Relaxed crystal structures

In2TeS5 (P1), relaxed in r2SCAN:
{"group": "P1", "cell": {"a": 6.74, "b": 6.867, "c": 6.834, "alpha": 113.27, "beta": 96.69, "gamma": 119.83}, "sites": [["In", "1a", 0, 0, 0], ["In", "1a", 0.2928, 0.6344, 0.8934], ["Te", "1a", 0.0131, 0.5767, 0.3044], ["S", "1a", 0.2189, 0.4076, 0.4052], ["S", "1a", 0.2442, 0.9159, 0.7786], ["S", "1a", 0.3248, 0.9408, 0.3002], ["S", "1a", 0.6402, 0.6145, 0.9585], ["S", "1a", 0.9023, 0.2579, 0.8686]]}
